Relaxed surfaces of Ba2Mg2CuP3 (P63/mmc)

Miller indices refer to the conventional cell with roughly a = 4.3 Å, c = 24.4 Å. A slab's termination, or an adsorbate's site, needn't be the most stable one. Unless it was free, the lattice is the bulk crystal's, which may come from another functional.

A (11-20) slab (20 Ba, 10 Cu, 20 Mg and 30 P atoms), relaxed in r2SCAN+rVV10:
80
Lattice="7.4304 0 0 0 24.2417 0 0 0 24.3799" pbc="T T F"
Ba 3.825 3.853 7.816
Ba 3.825 8.268 7.816
Ba 3.605 15.974 7.816
Ba 3.605 20.389 7.816
P 6.185 1.664 7.872
P 6.185 10.457 7.872
P 1.246 13.784 7.872
P 1.246 22.578 7.872
Mg 1.113 0.836 8.083
P 1.42 6.06 8.063
Mg 1.113 11.285 8.083
Mg 6.318 12.957 8.083
P 6.01 18.181 8.063
Mg 6.318 23.405 8.083
Cu 6.626 6.06 8.447
Cu 0.804 18.181 8.447
Mg 4.985 0.952 10.013
P 2.547 1.734 9.994
Ba 0.073 3.701 10.02
P 4.976 6.06 10.045
Ba 0.073 8.419 10.02
P 2.547 10.387 9.994
Mg 4.985 11.169 10.013
Mg 2.445 13.073 10.013
P 4.883 13.855 9.994
Ba 7.357 15.822 10.02
P 2.454 18.181 10.045
Ba 7.357 20.54 10.02
P 4.883 22.508 9.994
Mg 2.445 23.289 10.013
Cu 2.517 6.06 10.105
Cu 4.914 18.181 10.105
Mg 1.266 0.932 12.19
P 6.201 1.655 12.19
Ba 3.772 3.843 12.19
P 1.315 6.06 12.19
Cu 6.355 6.06 12.19
Ba 3.772 8.277 12.19
P 6.201 10.466 12.19
Mg 1.266 11.189 12.19
Mg 6.164 13.052 12.19
P 1.229 13.776 12.19
Ba 3.659 15.964 12.19
Cu 1.076 18.181 12.19
P 6.115 18.181 12.19
Ba 3.659 20.398 12.19
P 1.229 22.587 12.19
Mg 6.164 23.31 12.19
Cu 2.517 6.06 14.275
P 4.976 6.06 14.335
P 2.454 18.181 14.335
Cu 4.914 18.181 14.275
Mg 4.985 0.952 14.367
P 2.547 1.734 14.386
Ba 0.073 3.701 14.36
Ba 0.073 8.419 14.36
P 2.547 10.387 14.386
Mg 4.985 11.169 14.367
Mg 2.445 13.073 14.367
P 4.883 13.855 14.386
Ba 7.357 15.822 14.36
Ba 7.357 20.54 14.36
P 4.883 22.508 14.386
Mg 2.445 23.289 14.367
Cu 6.626 6.06 15.933
Cu 0.804 18.181 15.933
Mg 1.113 0.836 16.297
P 1.42 6.06 16.317
Mg 1.113 11.285 16.297
Mg 6.318 12.957 16.297
P 6.01 18.181 16.317
Mg 6.318 23.405 16.297
P 6.185 1.664 16.508
P 6.185 10.457 16.508
P 1.246 13.784 16.508
P 1.246 22.578 16.508
Ba 3.825 3.853 16.564
Ba 3.825 8.268 16.564
Ba 3.605 15.974 16.564
Ba 3.605 20.389 16.564

A (21-33) slab (32 Ba, 16 Cu, 32 Mg and 48 P atoms), relaxed in r2SCAN+rVV10 with the first 48 atoms held:
128
Lattice="11.3502 0 0 0.8107 24.605 0 0 0 27.3513" pbc="T T F"
Mg 4.054 0.038 11.711
Mg 5.675 12.3 11.941
Cu 0.811 17.512 11.897
Ba 3.243 15.222 11.974
Cu 1.621 5.17 12.128
Ba 10.539 7.46 12.05
Mg 8.107 10.381 12.083
Mg 9.729 22.644 12.314
P 8.107 12.975 12.534
P 4.054 5.089 12.589
P 0.811 21.808 12.644
Ba 6.486 2.799 12.666
Ba 3.243 19.642 12.742
P 8.918 0.633 12.764
P 5.675 17.352 12.819
P 1.621 9.466 12.874
Mg 0.811 24.402 13.094
Mg 1.621 12.06 13.325
Cu 8.107 17.272 13.28
Ba 6.486 7.219 13.434
Ba 10.539 14.981 13.358
Cu 8.918 4.929 13.511
Mg 4.054 10.141 13.467
Mg 5.675 22.403 13.697
P 4.054 12.735 13.917
Ba 2.432 2.559 14.049
P 11.35 4.849 13.972
P 8.107 21.568 14.027
P 4.864 0.392 14.148
Ba 10.539 19.402 14.126
P 1.621 17.111 14.203
P 8.918 9.225 14.258
Mg 8.107 24.162 14.478
Mg 8.918 11.819 14.708
Ba 6.486 14.741 14.741
Cu 4.054 17.031 14.664
Ba 2.432 6.979 14.817
Cu 4.864 4.689 14.895
Mg 11.35 9.901 14.85
Mg 1.621 22.163 15.081
P 11.35 12.495 15.301
Ba 9.729 2.318 15.433
P 7.297 4.609 15.356
P 4.054 21.327 15.411
P 0.811 0.152 15.531
Ba 6.486 19.161 15.509
P 4.864 8.985 15.641
P 8.918 16.871 15.586
Ba 11.561 8.316 7.924
Mg 10.566 23.391 8.315
Ba 7.276 3.363 8.378
P 1.597 22.491 8.443
P 9.728 1.324 8.54
Cu 2.684 5.802 8.524
Ba 3.994 20.129 8.485
P 4.928 5.704 8.588
P 2.423 10.194 8.694
P 6.426 18.176 8.907
Mg 0.606 0.322 9.07
Ba 7.219 7.849 9.234
Ba 11.515 16.057 9.222
Mg 2.489 12.626 9.337
Mg 4.677 10.897 9.522
Cu 8.5 17.88 9.66
Cu 9.883 5.587 9.762
P 0.805 5.717 9.778
P 4.809 13.349 9.756
P 8.894 22.318 9.842
Mg 6.6 23.253 9.785
Ba 3.272 3.185 9.864
Ba 11.297 20.225 9.907
P 5.693 1.143 9.966
P 9.715 9.906 9.993
P 2.411 17.914 10.175
Mg 8.166 0.333 10.326
Ba 7.015 15.408 10.411
Cu 4.814 17.763 10.579
Ba 3.298 7.746 10.712
Mg 0.822 10.533 10.673
Cu 5.645 5.353 10.79
Mg 9.78 12.311 10.75
Mg 2.406 22.819 10.867
P 0.706 13.311 10.965
P 8.056 5.313 11.124
Ba 10.572 2.944 11.229
P 4.842 22.062 11.167
P 1.639 0.847 11.332
P 5.734 9.668 11.447
Ba 7.246 20.018 11.373
P 9.783 17.502 11.475
Mg 4.057 23.994 15.905
Cu 11.338 16.855 15.975
Mg 4.881 11.636 16.094
Ba 2.341 14.398 16.093
Cu 0.882 4.436 16.217
Mg 7.302 9.614 16.24
Ba 9.895 6.814 16.376
Mg 8.858 21.875 16.465
P 3.297 4.298 16.587
P 7.26 12.345 16.728
P 11.327 21.083 16.798
Ba 5.711 2.034 16.928
Mg 11.223 23.597 16.946
P 8.925 24.503 16.93
P 4.845 16.494 16.965
Cu 7.12 16.596 16.982
Ba 2.401 19.058 16.954
P 0.848 8.8 17.058
Cu 8.571 4.3 17.215
Mg 3.124 9.673 17.346
Mg 0.769 11.417 17.632
Ba 5.729 6.458 17.656
Mg 5.089 21.866 17.662
Ba 9.882 14.204 17.78
P 10.674 4.023 17.909
P 3.268 12.038 18.025
Cu 2.965 16.418 18.202
P 0.734 16.582 18.15
P 7.296 20.858 18.206
Ba 1.716 2.125 18.318
P 4.875 24.288 18.312
P 8.051 8.492 18.378
Ba 9.743 18.817 18.386
Mg 7.26 23.41 18.452
Mg 8.259 10.989 18.639
Mg 10.45 9.274 18.862
Ba 5.396 13.914 18.891
P 10.44 11.694 19.494

A (10-16) slab (16 Ba, 8 Cu, 16 Mg and 24 P atoms), relaxed in r2SCAN+rVV10 with the first 30 atoms held:
64
Lattice="4.29 0 0 0 32.9327 0 0 0 26.3874" pbc="T T F"
P 2.145 23.287 11.154
P 2.145 12.545 11.371
Cu 0 29.011 11.371
Mg 0 21.884 11.546
P 2.145 1.803 11.587
Ba 2.145 9.217 11.675
Ba 0 25.684 11.675
Ba 0 15.034 11.977
Ba 2.145 31.501 11.977
P 2.145 5.982 12.065
Mg 0 18.834 12.106
Cu 0 11.707 12.282
P 2.145 28.173 12.282
P 2.145 17.431 12.499
Mg 0 1.529 13.018
Mg 2.145 3.741 13.37
P 0 20.772 13.888
P 0 10.03 14.105
Cu 2.145 26.497 14.105
Mg 2.145 19.369 14.281
P 0 32.221 14.322
Ba 0 6.702 14.41
Ba 2.145 23.169 14.41
Ba 2.145 12.52 14.712
Ba 0 28.986 14.712
P 0 3.467 14.8
Mg 2.145 16.319 14.841
Cu 2.145 9.192 15.017
P 0 25.658 15.017
P 0 14.917 15.234
P 0 25.886 8.509
Mg 2.145 7.071 8.695
Ba 2.145 28.121 8.706
P 0 4.48 8.849
P 0 15.049 8.889
Mg 2.145 24.63 8.924
Ba 0 11.872 9.035
Ba 2.145 17.414 9.046
Cu 2.145 31.225 8.974
Ba 0 1.352 9.275
P 0 8.422 9.31
P 0 30.781 9.529
Cu 2.145 14.242 9.565
P 0 19.93 9.718
Mg 2.145 21.159 9.668
Mg 2.145 4.114 10.201
Mg 0 6.222 10.7
Mg 2.145 31.981 15.688
Mg 0 1.157 16.186
Mg 0 17.045 16.719
P 2.145 18.274 16.669
Cu 0 23.962 16.822
P 2.145 7.423 16.859
Ba 2.145 3.919 17.113
P 2.145 29.782 17.077
Ba 0 20.789 17.341
Cu 0 6.978 17.413
Ba 2.145 26.331 17.352
P 2.145 0.791 17.539
Mg 0 13.573 17.464
P 2.145 23.154 17.499
Ba 0 10.082 17.681
Mg 0 31.132 17.693
P 2.145 12.317 17.879
